TaWRh4Ni2 (C2)

TaWRh4Ni2 was derived from TaRh2Ni (Amm2; itself a constructed crystal) by making a 1 + 1 superlattice of Ta and W (100) planes ({0001} on the underlying hexagonal axes), then rearranging the W and Ta atoms into a pattern of space group C2.

How was it computed?
The geometry is from r2SCAN (our DFT code, 500 eV cutoff) under symmetry constraints. Single-point runs followed with the hybrid HSE06 (our DFT code).

Computing times, on virtual CPUs of a shared AMD EPYC server
Method | k-points | One run
r2SCAN (our DFT code) | 5×5×5 | 2.7 min on 4 CPUs
r2SCAN (VASP) | 5×5×5 | not given
r2SCAN (our DFT code, second run) | 5×5×5 | 3.5 min on 2 CPUs
HSE06 (our DFT code) | 5×5×5 | 8.1 min on 16 CPUs
One run is the wall time to compute the 24-atom cell from scratch, at fixed geometry with those k-points, plus any analysis of its bands, orbitals and charges, which differs between methods.

The properties listed below are for a state with no moment on Ni. HSE06 tends to make a metal's bands too wide and its moments too large, so a GGA is often nearer to measurement. The density of states is a broadened average over interpolated bands, and can be 20% or more from the value at the Fermi level itself.

Where are the atoms?
data_TaWRh4Ni2
_symmetry_space_group_name_H-M 'C2'
_symmetry_Int_Tables_number 5
_cell_length_a 10.144
_cell_length_b 9.311
_cell_length_c 6.907
_cell_angle_alpha 90
_cell_angle_beta 96.15
_cell_angle_gamma 90
loop_
_atom_site_label
_atom_site_fract_x
_atom_site_fract_y
_atom_site_fract_z
Ni1 0.0867 0.7495 0.1738
Ni2 0.2484 0.2513 0.4998
Ni3 0.0831 0.2523 0.1702
Rh1 0.1673 0.0014 0.3364
Rh2 0 0.4985 0
Rh3 0.1662 0.168 0.8294
Rh4 0 0.6662 0.5
Rh5 0.2514 0.9118 0.0008
Rh6 0.4168 0.412 0.3356
Rh7 0.0826 0.411 0.6649
W1 0.1674 0.5002 0.3321
Ta1 0 0.9994 0
Ta2 0.3343 0.1702 0.1648
W2 0 0.1698 0.5

What is known of its stability?
At 0 K, the machine-learned potential PET-OMat-S finds no imaginary vibration at the zone centre.

What does the calculation predict?
Formation energy (eV/atom): r2SCAN gives −0.359
Volume per atom (Å³): r2SCAN gives 13.51
Density of states within 0.4 eV of E_F (states/eV per atom): r2SCAN gives 0.62, HSE06 gives 0.44

It has no band gap in r2SCAN, and the states at the Fermi level are mainly Rh d and Ni d. It has none in HSE06 either.